Relaxed structures from a DFT study of the etch step COF2(g) → COF (on 1 Hf and 1 O) + F (on 2 Hf) (COF2 breaking its C-F bond) on bare monoclinic HfO2(001)

They can include metastable forms and reference structures, such as a clean host or a free molecule. Learned potentials proposed many of the starting structures, and made any amorphous part.

A molecule (1 C, 2 F and 1 O atoms), relaxed in r2SCAN+rVV10:
4
pbc="F F F"
C -0.086 -0.043 0.002
O -1.132 -0.571 0.024
F 0.789 -0.01 0.984
F 0.428 0.624 -1.01

A slab (1 C, 2 F, 32 Hf and 65 O atoms), relaxed in r2SCAN+rVV10 with the first 24 atoms held:
100
Lattice="10.179 0 0 0 10.3684 0 0 0 25" pbc="T T F"
O 4.043 3.686 6
O 9.132 3.686 6
O 4.043 8.87 6
O 9.132 8.87 6
O 1.29 1.035 6.263
O 6.38 1.035 6.263
O 1.29 6.219 6.263
O 6.38 6.219 6.263
Hf 2.806 4.949 6.895
Hf 7.896 4.949 6.895
Hf 2.806 10.133 6.895
Hf 7.896 10.133 6.895
Hf 0.106 2.399 7.099
Hf 5.196 2.399 7.099
Hf 0.106 7.583 7.099
Hf 5.196 7.583 7.099
O 1.55 3.67 7.667
O 6.64 3.67 7.667
O 1.55 8.854 7.667
O 6.64 8.854 7.667
O 3.633 1.3 7.998
O 8.723 1.3 7.998
O 3.633 6.484 7.998
O 8.723 6.484 7.998
O 3.924 3.965 8.595
O 9.014 3.968 8.595
O 9.016 9.15 8.592
O 3.924 9.151 8.594
O 0.876 1.596 8.985
O 5.963 1.601 8.986
O 0.875 6.782 8.983
O 5.964 6.783 8.985
Hf 2.461 2.817 9.474
Hf 7.551 2.817 9.471
Hf 2.461 7.999 9.471
Hf 7.553 7.999 9.471
Hf 4.743 0.24 9.817
Hf 9.835 0.237 9.817
Hf 4.746 5.421 9.817
Hf 9.832 5.426 9.818
O 1.224 4.177 10.293
O 6.318 4.176 10.295
O 1.221 9.351 10.301
O 6.321 9.366 10.286
O 3.194 1.32 10.728
O 8.289 1.323 10.724
O 3.198 6.504 10.721
O 8.286 6.507 10.724
O 3.583 3.859 11.21
O 8.673 3.865 11.21
O 3.585 9.047 11.205
O 8.681 9.05 11.206
O 0.467 1.013 11.647
O 5.551 1.009 11.65
O 0.47 6.207 11.646
O 5.553 6.191 11.647
Hf 2.042 4.953 12.115
Hf 7.132 4.952 12.12
Hf 2.045 10.134 12.12
Hf 7.131 10.132 12.113
Hf 4.317 2.369 12.475
Hf 9.408 2.375 12.462
Hf 4.32 7.558 12.461
Hf 9.426 7.573 12.472
O 5.917 8.76 12.93
O 0.803 3.606 12.952
O 5.899 3.598 12.953
O 0.825 8.792 12.985
O 7.933 1.234 13.341
O 2.857 6.409 13.338
O 7.957 6.418 13.34
O 2.852 1.214 13.354
O 3.143 3.886 13.916
O 8.232 3.9 13.932
O 3.163 9.07 13.922
O 8.243 9.081 13.906
O 0.129 1.53 14.276
O 5.216 1.532 14.289
O 0.154 6.731 14.29
O 5.221 6.72 14.28
Hf 1.569 2.812 14.831
Hf 6.665 2.799 14.835
Hf 6.692 7.974 14.813
Hf 1.598 8.004 14.874
Hf 9.033 0.255 15.029
Hf 3.97 5.411 15.023
Hf 9.069 5.437 15.032
Hf 3.956 0.234 15.06
O 5.559 9.371 15.64
O 0.383 4.161 15.686
O 5.483 4.157 15.683
O 0.323 9.337 15.693
O 7.817 1.522 15.947
O 2.738 1.571 15.939
O 2.695 6.603 15.939
O 7.834 6.689 15.94
O 2.887 9.275 16.701
C 2.543 9.406 17.836
F 1.642 8.69 18.408
F 3.046 10.265 18.654

A slab (1 C, 2 F, 32 Hf and 65 O atoms), relaxed in r2SCAN+rVV10 with the first 24 atoms held:
100
Lattice="10.179 0 0 0 10.3684 0 0 0 25" pbc="T T F"
O 4.043 3.686 6
O 9.132 3.686 6
O 4.043 8.87 6
O 9.132 8.87 6
O 1.29 1.035 6.263
O 6.38 1.035 6.263
O 1.29 6.219 6.263
O 6.38 6.219 6.263
Hf 2.806 4.949 6.895
Hf 7.896 4.949 6.895
Hf 2.806 10.133 6.895
Hf 7.896 10.133 6.895
Hf 0.106 2.399 7.099
Hf 5.196 2.399 7.099
Hf 0.106 7.583 7.099
Hf 5.196 7.583 7.099
O 1.55 3.67 7.667
O 6.64 3.67 7.667
O 1.55 8.854 7.667
O 6.64 8.854 7.667
O 3.633 1.3 7.998
O 8.723 1.3 7.998
O 3.633 6.484 7.998
O 8.723 6.484 7.998
O 3.924 3.967 8.596
O 9.012 3.965 8.595
O 9.011 9.149 8.601
O 3.927 9.151 8.595
O 0.875 1.599 8.982
O 5.964 1.6 8.986
O 0.877 6.782 8.981
O 5.964 6.786 8.984
Hf 2.46 2.818 9.472
Hf 7.546 2.822 9.475
Hf 2.463 8.001 9.47
Hf 7.543 8.008 9.481
Hf 4.747 0.238 9.821
Hf 9.835 0.241 9.814
Hf 4.743 5.427 9.816
Hf 9.829 5.427 9.811
O 1.221 4.175 10.293
O 6.313 4.181 10.296
O 1.23 9.364 10.285
O 6.321 9.369 10.305
O 3.199 1.327 10.727
O 8.289 1.328 10.726
O 3.199 6.51 10.723
O 8.29 6.515 10.726
O 3.576 3.868 11.214
O 8.667 3.87 11.214
O 3.591 9.054 11.208
O 8.676 9.06 11.233
O 0.465 1.009 11.638
O 5.555 1.018 11.65
O 0.466 6.198 11.632
O 5.563 6.209 11.638
Hf 2.033 4.953 12.115
Hf 7.124 4.955 12.127
Hf 2.037 10.13 12.114
Hf 7.142 10.159 12.141
Hf 4.309 2.371 12.466
Hf 9.401 2.366 12.455
Hf 4.336 7.569 12.465
Hf 9.418 7.556 12.463
O 5.884 3.606 12.949
O 0.846 8.743 12.929
O 0.811 3.592 12.953
O 5.928 8.787 12.961
O 2.841 1.218 13.349
O 7.924 1.27 13.348
O 2.871 6.405 13.334
O 7.941 6.43 13.347
O 3.141 3.878 13.947
O 8.226 3.909 13.936
O 3.175 9.06 13.921
O 8.256 9.127 14.002
O 0.137 1.51 14.244
O 0.151 6.67 14.248
O 5.199 1.526 14.274
O 5.248 6.718 14.268
Hf 1.557 2.807 14.825
Hf 6.676 2.772 14.823
Hf 1.628 7.914 14.802
Hf 6.682 8.007 14.845
Hf 3.959 0.231 15.038
Hf 4.012 5.406 15.029
Hf 9.044 5.439 15.041
Hf 9.123 0.262 15.147
O 0.457 9.253 15.64
O 5.503 4.147 15.683
O 0.382 4.157 15.671
O 5.455 9.342 15.686
O 7.745 1.475 15.933
O 2.767 6.639 15.94
O 7.828 6.715 15.947
O 2.687 1.47 15.965
O 0.062 1.224 17.06
C 1.018 1.058 17.754
F 1.549 10.286 18.066
F 1.563 2.005 18.456

A slab (1 C, 2 F, 32 Hf and 65 O atoms), relaxed in r2SCAN+rVV10 with the first 24 atoms held:
100
Lattice="10.179 0 0 0 10.3684 0 0 0 25" pbc="T T F"
O 4.043 3.686 6
O 9.132 3.686 6
O 4.043 8.87 6
O 9.132 8.87 6
O 1.29 1.035 6.263
O 6.38 1.035 6.263
O 1.29 6.219 6.263
O 6.38 6.219 6.263
Hf 2.806 4.949 6.895
Hf 7.896 4.949 6.895
Hf 2.806 10.133 6.895
Hf 7.896 10.133 6.895
Hf 0.106 2.399 7.099
Hf 5.196 2.399 7.099
Hf 0.106 7.583 7.099
Hf 5.196 7.583 7.099
O 1.55 3.67 7.667
O 6.64 3.67 7.667
O 1.55 8.854 7.667
O 6.64 8.854 7.667
O 3.633 1.3 7.998
O 8.723 1.3 7.998
O 3.633 6.484 7.998
O 8.723 6.484 7.998
O 3.923 3.965 8.595
O 9.013 3.967 8.596
O 3.921 9.148 8.601
O 9.017 9.15 8.594
O 0.875 1.6 8.986
O 5.965 1.599 8.982
O 0.874 6.786 8.984
O 5.967 6.781 8.98
Hf 2.457 2.821 9.474
Hf 7.55 2.817 9.472
Hf 2.454 8.007 9.481
Hf 7.553 7.999 9.469
Hf 4.746 0.24 9.814
Hf 9.837 0.238 9.821
Hf 4.741 5.426 9.811
Hf 9.833 5.426 9.817
O 1.225 4.181 10.296
O 6.311 4.174 10.293
O 1.232 9.369 10.305
O 6.32 9.363 10.285
O 3.2 1.326 10.725
O 8.289 1.326 10.727
O 3.202 6.515 10.726
O 8.289 6.509 10.723
O 3.578 3.869 11.214
O 8.667 3.867 11.214
O 3.587 9.059 11.234
O 8.682 9.053 11.208
O 0.466 1.017 11.649
O 5.555 1.008 11.639
O 0.474 6.208 11.638
O 5.557 6.198 11.632
Hf 2.035 4.954 12.127
Hf 7.124 4.953 12.115
Hf 7.127 10.129 12.114
Hf 2.053 10.159 12.141
Hf 4.312 2.366 12.456
Hf 9.399 2.37 12.466
Hf 4.33 7.556 12.463
Hf 9.427 7.568 12.466
O 0.796 3.605 12.95
O 5.937 8.742 12.93
O 5.903 3.59 12.954
O 0.84 8.786 12.962
O 7.932 1.216 13.349
O 2.835 1.269 13.348
O 2.854 6.428 13.347
O 7.963 6.404 13.335
O 3.139 3.906 13.936
O 8.233 3.876 13.947
O 8.268 9.057 13.921
O 3.169 9.125 14.003
O 5.228 1.508 14.245
O 5.243 6.668 14.249
O 0.112 1.523 14.273
O 0.161 6.715 14.268
Hf 1.59 2.768 14.822
Hf 6.648 2.806 14.825
Hf 6.721 7.91 14.803
Hf 1.593 8.006 14.846
Hf 9.05 0.229 15.038
Hf 3.955 5.437 15.041
Hf 9.106 5.402 15.029
Hf 4.037 0.258 15.148
O 5.552 9.249 15.642
O 0.416 4.141 15.684
O 5.472 4.155 15.671
O 0.367 9.339 15.687
O 2.658 1.47 15.933
O 7.86 6.634 15.94
O 2.739 6.713 15.947
O 7.78 1.47 15.964
O 5.155 1.221 17.063
C 6.111 1.055 17.757
F 6.641 10.284 18.069
F 6.657 2.003 18.458
